Relaxed surfaces of TiTaO4 (Pmc21)

Miller indices refer to the conventional cell with roughly a = 3.0 Å, b = 5.0 Å, c = 9.7 Å. A slab's termination, or an adsorbate's site, needn't be the most stable one. Unless it was free, the lattice is the bulk crystal's, which may come from another functional.

A (010) slab (24 O, 6 Ta and 6 Ti atoms, net moment 4.9 μB), relaxed in PBEsol:
36
Lattice="3.0107 0 0 0 9.7605 0 0 0 29.1974" pbc="T T F"
O 0 2.186 7.539
O 1.505 9.414 7.565
Ta 1.505 1.476 8.479
Ti 0 8.621 8.586
O 1.505 7.468 9.231
O 0 0.461 9.549
O 0 5.15 9.824
O 1.505 2.713 9.97
Ta 1.505 6.164 10.726
Ti 0 3.524 11.048
O 0 7.082 11.751
O 1.505 4.555 11.875
O 1.505 9.433 12.39
O 0 2.175 12.485
Ti 0 8.431 13.194
Ta 1.505 1.321 13.561
O 1.505 7.533 14.221
O 0 0.289 14.432
O 0 5.169 14.765
O 1.505 2.653 14.976
Ta 1.505 6.201 15.636
Ti 0 3.55 16.003
O 0 7.056 16.712
O 1.505 4.553 16.807
O 1.505 9.436 17.322
O 0 2.202 17.446
Ti 0 8.404 18.149
Ta 1.505 1.283 18.471
O 1.505 7.593 19.228
O 0 0.27 19.374
O 0 5.341 19.649
O 1.505 2.587 19.967
Ti 0 3.74 20.611
Ta 1.505 6.356 20.718
O 1.505 4.533 21.632
O 0 7.066 21.658

A (011) slab (24 O, 6 Ta and 6 Ti atoms, net moment 2.6 μB), relaxed in PBEsol with the first 12 atoms held:
36
Lattice="3.0107 0 0 0 10.9374 0 0 0 27.1393" pbc="T T F"
O 0 7.737 11.854
O 0 0.423 12.483
Ta 1.505 1.736 12.748
O 1.505 5.429 12.824
Ta 1.505 7.426 13.186
O 0 2.993 13.286
O 1.505 9.244 13.866
Ti 0 4.854 13.964
O 0 6.861 14.4
Ti 0 10.522 14.359
O 1.505 0.844 14.571
O 1.505 4.493 15.285
O 0 5.563 7.538
O 0 9.381 7.995
O 1.505 3.228 8.457
Ta 1.505 5.33 8.704
Ta 1.505 10.442 8.803
O 0 0.892 8.877
O 1.505 7.076 9.46
Ti 0 2.737 9.559
Ti 0 8.41 9.917
O 0 4.67 9.964
O 1.505 9.607 10.53
O 1.505 2.304 10.889
O 0 9.894 16.244
O 0 2.607 16.72
Ta 1.505 4.001 17.159
O 1.505 7.545 17.301
Ta 1.505 9.423 17.536
O 0 5.198 17.804
O 1.505 0.372 18.306
Ti 0 1.674 18.323
Ti 0 6.975 18.719
O 0 9.009 18.823
O 1.505 2.855 18.852
O 1.505 6.679 19.704

A (021) slab (40 O, 10 Ta and 10 Ti atoms, net moment 5.9 μB), relaxed in PBEsol with the first 24 atoms held:
60
Lattice="3.0107 0 0 0 20.1352 0 0 0 28.0056" pbc="T T F"
Ta 1.505 8.686 11.794
O 0 2.654 12.135
O 1.505 5.096 12.135
O 0 14.738 12.235
O 1.505 0.149 12.48
O 0 9.795 12.594
O 1.505 12.273 12.676
Ti 0 6.235 12.895
O 1.505 7.417 13.378
Ta 1.505 14.143 13.466
O 0 18.136 13.641
Ti 0 11.463 13.662
Ta 1.505 19.359 14.187
O 0 13.326 14.528
O 1.505 15.768 14.528
O 0 5.275 14.627
O 1.505 10.822 14.873
O 0 0.333 14.987
O 1.505 2.811 15.068
Ti 0 16.908 15.288
O 1.505 18.09 15.771
Ta 1.505 4.68 15.858
O 0 8.673 16.033
Ti 0 2 16.055
O 0 13.602 7.494
O 1.505 11.127 8.017
Ta 1.505 13.157 8.576
O 0 17.18 8.798
Ti 0 10.585 9.147
O 1.505 14.678 9.701
O 0 12.318 9.803
Ta 1.505 18.043 9.814
O 0 4.061 9.933
O 1.505 9.584 10.052
O 0 19.387 10.177
O 1.505 1.625 10.292
Ti 0 15.852 10.498
Ta 1.505 3.522 10.994
O 0 7.447 11.244
Ti 0 0.847 11.299
O 1.505 16.873 11.345
Ta 1.505 9.995 16.63
O 0 3.838 16.93
O 0 15.914 17.003
O 1.505 6.235 17.058
O 1.505 1.387 17.278
Ti 0 7.53 17.473
O 0 11.026 17.51
O 1.505 13.395 17.539
O 1.505 8.564 18.171
Ta 1.505 15.178 18.167
O 0 19.416 18.267
Ti 0 12.544 18.81
Ta 1.505 0.547 19.021
O 0 14.494 19.343
O 1.505 16.85 19.333
Ti 0 18.113 19.608
O 1.505 12.031 19.704
O 0 1.468 19.755
O 1.505 19.162 20.377
